Relaxed surfaces of Sr5Sn2N6 (C2/c)

Miller indices refer to the conventional cell with roughly a = 10.8 Å, b = 6.7 Å, c = 13.9 Å, beta = 99.8°. A slab's termination, or an adsorbate's site, needn't be the most stable one. Unless it was free, the lattice is the bulk crystal's, which may come from another functional.

A (11-1) slab (24 N, 8 Sn and 20 Sr atoms), relaxed in r2SCAN:
52
Lattice="6.4046 0 0 0.7296 14.3085 0 0 0 26.9426" pbc="T T F"
Sr 3.191 3.753 7.776
N 1.038 2.474 8.3
Sr 5.64 0.488 9.01
N 4.001 5.647 8.996
Sr 2.188 7.62 9.431
Sn 2.191 1.508 9.68
N 4.078 2.292 9.69
N 6.107 8.785 9.754
Sr 6.104 3.697 9.956
Sn 5.365 6.813 9.981
N 2.296 13.834 10.013
Sr 0.744 11.19 10.188
N 2.754 10.142 10.784
N 0.651 5.962 10.852
Sn 4.581 9.324 11.184
Sr 2.766 4.709 11.31
N 5.963 13.752 11.537
N 1.337 2.21 11.623
N 4.014 7.332 11.64
Sr 3.892 12.402 11.632
Sn 0.704 0.19 11.853
Sr 1.366 8.522 12.345
N 5.775 10.453 12.419
Sr 3.954 1.411 12.513
Sr 5.685 5.861 13.131
N 2.525 13.834 13.448
N 3.724 4.109 13.495
Sr 6.969 12.082 13.812
Sr 1.565 2.223 14.43
N 0.474 7.49 14.524
Sr 4.884 9.421 14.597
Sn 4.816 3.444 15.09
N 4.182 1.424 15.32
Sr 2.357 5.541 15.311
N 2.236 10.611 15.303
N 0.287 4.191 15.405
Sr 3.483 13.234 15.633
Sn 1.668 8.619 15.758
N 5.599 11.981 16.091
N 3.496 7.801 16.158
Sr 5.505 6.753 16.754
N 3.954 4.109 16.93
Sn 0.884 11.13 16.961
Sr 6.55 14.246 16.987
N 6.547 9.158 17.189
N 1.441 1.342 17.253
Sn 3.329 2.127 17.263
Sr 4.061 10.323 17.512
Sr 6.284 3.147 17.932
N 2.248 12.296 17.947
N 4.482 1.16 18.643
Sr 3.058 14.19 19.166

A (11-2) slab (36 N, 12 Sn and 30 Sr atoms), relaxed in r2SCAN:
78
Lattice="6.4046 0 0 -2.9151 17.0335 0 0 0 28.5725" pbc="T T F"
Sr 3.352 14.77 8.1
Sr -0.345 6.328 8.289
Sr -1.529 10.783 8.493
N 2.346 12.381 8.498
N 5.65 0.325 8.638
N 0.112 3.744 8.598
Sn 0.623 1.8 8.685
N 0.34 8.969 8.76
Sr 4.128 3.141 9.105
N -0.932 14.315 9.063
N 3.76 5.689 9.215
Sn 1.608 10.53 9.245
Sr 0.447 16.498 9.255
Sn 0.798 13.36 9.654
N 2.065 1.473 10.151
Sr 2.32 7.56 10.186
N 3.309 9.974 10.345
N 2.045 14.793 10.513
N 0.168 11.554 10.564
Sr 1.469 4.188 10.753
Sr 4.043 12.891 10.849
N 0.245 6.408 10.88
Sn 4.775 5.629 10.99
Sr 3.546 16.684 11.131
Sr -0.917 8.925 11.263
N 4.419 3.695 11.805
N 3.732 6.752 12.503
Sr 2.03 10.676 12.541
Sr 2.877 1.468 12.619
Sr 1.249 14.682 12.935
N -1.287 15.867 13.123
N 4.976 0.383 13.318
N 3.257 12.693 13.276
N 1.597 4.037 13.438
Sn 3.456 4.823 13.372
N 0.054 9.188 13.503
Sr 0.468 6.35 13.56
Sr -0.44 2.87 13.905
Sn -1.974 14.118 14.137
Sn -2.71 16.866 14.436
Sr -1.33 11.08 14.667
Sr 4.167 7.601 15.012
N 4.58 4.762 15.069
N 3.038 9.913 15.135
Sn 1.179 9.127 15.2
N 1.378 1.257 15.296
N -0.341 13.567 15.255
N 3.007 15.116 15.449
Sr 0.471 16.302 15.638
Sr 2.605 3.274 16.032
Sr 1.758 12.482 15.954
N 0.903 7.198 16.069
N 0.216 10.255 16.767
Sr -0.852 5.025 17.309
Sr -1.826 14.299 17.441
Sn -0.14 8.321 17.583
Sr 0.592 1.059 17.723
N 4.39 7.542 17.692
Sr 3.166 9.762 17.82
N 4.467 2.397 18.008
N -0.325 16.191 18.06
N 1.326 3.976 18.227
Sr 2.314 6.39 18.386
N 2.57 12.477 18.421
Sn 3.837 0.59 18.918
Sn 3.026 3.42 19.327
Sr 1.273 14.485 19.317
N 0.875 8.261 19.358
Sr 0.507 10.809 19.467
N 2.652 16.668 19.509
N 4.295 4.981 19.812
Sn 4.012 12.15 19.888
N -1.015 13.625 19.935
N 4.523 10.206 19.974
N 2.289 1.569 20.074
Sr -0.241 3.167 20.08
Sr 4.98 7.622 20.283
Sr -1.632 16.214 20.472

A (110) slab (24 N, 8 Sn and 20 Sr atoms), relaxed in r2SCAN with the first 20 atoms held:
52
Lattice="6.4046 0 0 -2.0302 13.6429 0 0 0 25.5975" pbc="T T F"
Sn -1.327 12.305 10.598
N 1.112 0.648 11.207
Sr 2.163 6.441 11.233
Sr 4.154 9.373 11.473
Sr 1.969 13.186 11.747
Sn 5.353 5.373 11.765
N -0.198 11.106 11.825
Sr 2.744 2.941 12.023
N 0.639 4.258 12.106
N -0.496 7.381 12.144
N 3.985 5.177 13.454
N 2.85 8.3 13.491
Sr 0.746 9.617 13.575
N 3.688 1.452 13.773
Sn 4.541 7.185 13.832
Sr -0.51 13.015 13.851
Sr 5.741 3.185 14.125
Sr 1.327 6.118 14.364
N 2.377 11.91 14.39
Sn 4.817 0.254 15
N 0.017 8.858 8.029
Sr 4.539 10.285 7.968
Sr 5.524 0.193 8.179
N 0.869 2.074 8.227
Sn 1.642 7.678 8.22
Sr 2.573 3.903 8.389
N -0.467 12.429 8.65
N 1.129 5.833 8.804
Sr 5.114 6.725 8.797
Sn 2.101 0.786 9.194
N 3.187 8.485 9.279
Sr 1.173 10.544 9.594
N 3.968 1.396 9.689
N 3.235 11.673 10.05
Sr 5.95 2.772 10.185
N 4.115 4.822 10.229
N -0.625 7.736 15.368
Sr 3.944 9.786 15.412
N 0.255 0.885 15.548
N -0.479 11.162 15.908
Sr 2.317 2.014 16.003
N 0.302 4.073 16.319
Sn 1.389 11.772 16.403
Sr 4.78 5.833 16.8
N 2.361 6.726 16.793
N 3.957 0.129 16.947
Sr 0.916 8.655 17.208
Sn 1.848 4.88 17.377
N 2.621 10.484 17.371
Sr 4.37 12.365 17.419
Sr 5.356 2.273 17.629
N 3.473 3.7 17.569

A (010) slab (36 N, 12 Sn and 30 Sr atoms), relaxed in r2SCAN with the first 30 atoms held:
78
Lattice="10.8347 0 0 -2.4002 13.5827 0 0 0 25.3407" pbc="T T F"
Sr 10.349 0.014 10.808
Sr -0.714 6.777 10.808
Sr 3.731 6.805 11.116
Sr 3.503 13.569 11.116
Sr 4.817 3.396 11.749
Sr 1.178 2.956 11.901
Sr 8.456 3.836 11.901
Sn 7.086 7.79 11.977
Sn 0.148 12.584 11.977
N 3.119 1.036 12.115
N 6.515 5.755 12.115
N 5.419 8.868 12.503
N 1.815 11.506 12.503
N 8.887 8.489 12.609
N -1.652 11.885 12.609
N 10.087 1.697 12.732
N -0.452 5.094 12.732
N 6.619 2.077 12.837
N 3.015 4.714 12.837
N 1.919 7.827 13.226
N 5.315 12.547 13.226
Sn 8.286 0.999 13.364
Sn 1.348 5.792 13.364
Sr -0.022 9.747 13.44
Sr 7.256 10.627 13.44
Sr 3.617 10.187 13.592
Sr 4.932 0.014 14.224
Sr 4.703 6.777 14.224
Sr 9.149 6.805 14.533
Sr -1.914 13.569 14.533
Sr 9.056 7.049 7.987
Sr -1.822 13.326 7.987
N 8.822 1.14 8.514
Sr 6.665 2.768 8.514
Sr -0.6 3.396 8.49
Sr 2.969 4.023 8.514
N 0.812 5.651 8.514
Sn 1.517 7.577 8.574
Sn 5.717 12.797 8.574
N -0.164 8.687 8.998
N 7.398 11.688 8.998
N 1.268 2.06 9.333
N 8.366 4.731 9.333
N 3.147 8.461 9.32
N 4.087 11.913 9.32
N 4.715 1.835 9.431
N 4.92 4.957 9.431
Sr 5.364 9.665 9.654
Sr 1.87 10.709 9.654
N 7.422 7.798 9.799
N -0.187 12.577 9.799
Sn 2.96 1.009 9.914
Sn 6.675 5.782 9.914
Sr -1.8 10.187 10.128
Sr -0.6 3.396 15.213
Sn 1.76 7.8 15.427
Sn 5.475 12.574 15.427
N 8.622 1.006 15.542
N 1.013 5.785 15.542
Sr 6.564 2.874 15.687
Sr 3.071 3.917 15.687
N 3.515 8.626 15.91
N 3.72 11.748 15.91
N 4.347 1.67 16.02
N 5.287 5.121 16.02
N 0.068 8.852 16.008
N 7.166 11.522 16.008
N 1.036 1.895 16.343
N 8.598 4.896 16.343
Sn 2.717 0.786 16.766
Sn 6.917 6.006 16.766
N 7.622 7.931 16.826
Sr 5.465 9.56 16.826
Sr 1.769 10.814 16.826
N -0.388 12.443 16.826
Sr -1.8 10.187 16.851
Sr 10.256 0.257 17.353
Sr -0.622 6.534 17.353

A (112) slab (36 N, 12 Sn and 30 Sr atoms), relaxed in r2SCAN:
78
Lattice="6.4046 0 0 -1.1454 18.6905 0 0 0 27.8287" pbc="T T F"
Sr 0.955 6.846 7.781
N 5.874 2.949 8.042
N -0.496 8.778 8.224
Sr 3.529 10.093 8.404
Sr 4.089 4.698 8.566
Sr 1.133 0.574 8.707
N 3.08 7.179 8.844
Sn 4.613 1.704 8.97
N -0.618 16.823 9.03
Sr 4.6 14.314 9.382
N 2.825 2.484 9.531
Sn 4.95 7.541 9.665
Sn 0.044 10.134 9.733
N 5.207 11.773 9.668
N -0.305 5.839 9.792
Sr 0.742 3.63 10.325
N 2.466 14.991 10.304
Sn 0.78 16.157 10.312
N 1.968 10.305 10.381
N 5.714 1.031 10.556
Sr 3.892 17.29 10.801
Sr 1.028 12.947 10.925
Sr 1.838 7.69 11.044
N 5.533 8.769 11.28
N -0.653 14.873 11.604
Sr 3.941 10.983 11.766
Sr 3.911 2.546 11.965
N 1.244 17.461 11.998
N 2.403 4.789 12.346
Sr 0.612 0.69 12.647
Sr 5.884 6.048 12.6
N 5.994 3.316 13.021
Sr 2.996 14.987 12.953
N 2.097 12.542 13.083
Sn -0.138 16.228 13.104
Sr 0.648 10.086 13.44
N 4.56 17.319 13.536
N 1.646 7.768 13.72
Sn 1.443 3.524 13.844
Sn 2.776 6.066 13.984
N 2.573 1.822 14.109
N 4.918 10.962 14.293
Sr 2.426 18.195 14.389
Sn 3.212 12.053 14.724
N 0.977 15.739 14.746
N 4.63 6.275 14.807
Sr 0.078 13.293 14.876
Sr 4.74 3.542 15.229
Sr 3.607 8.9 15.182
N 1.816 4.801 15.483
N 1.83 10.82 15.83
Sr 0.308 7.044 15.863
Sr -0.868 17.298 16.063
N 3.727 13.408 16.225
N 5.091 0.821 16.549
Sr 2.381 1.9 16.785
Sr 2.045 15.334 16.904
Sr 5.586 10.991 17.027
N 4.91 8.559 17.272
N 1.106 17.975 17.448
Sr 3.477 5.96 17.504
Sn 2.294 12.123 17.517
N 0.607 13.29 17.525
N 4.524 3.751 18.037
Sn 3.03 18.147 18.095
Sn 5.673 2.049 18.164
N 4.271 16.508 18.16
N 1.394 7.106 18.297
Sr 4.878 13.967 18.447
N 3.692 11.458 18.798
Sn -0.393 7.886 18.858
N 1.139 2.412 18.985
Sr 3.086 9.016 19.121
Sr 0.13 4.892 19.263
Sr -0.455 18.188 19.424
N 4.716 0.812 19.605
N 4.75 6.642 19.787
Sr 3.264 2.745 20.047
